Relaxed structures from a DFT study of Si3Ge (P-4m2) with P on 12.5% of the Ge sites (1.5×10²¹ cm⁻³); ordered alloy, periodic array of neutral dopants, at the undoped r2SCAN lattice

They can include metastable forms, forms that only their symmetry keeps from distorting, and reference structures, such as a clean host or a free molecule. Many lattices were held, and may come from another functional.

A doped cell (Ge7Si24P), relaxed in r2SCAN on the undoped crystal's lattice:
{"group": "I-42m", "cell": {"a": 10.99, "c": 10.985}, "sites": [["Ge", "2b", 0, 0, 0.5], ["Ge", "4c", 0, 0.5, 0], ["Ge", "8i", 0.2489, 0.2489, 0.9987], ["P", "2a", 0, 0, 0], ["Si", "8i", 0.1224, 0.1224, 0.1257], ["Si", "8i", 0.1259, 0.1259, 0.6279], ["Si", "16j", 0.0015, 0.2491, 0.751], ["Si", "16j", 0.1247, 0.3741, 0.3711]]}
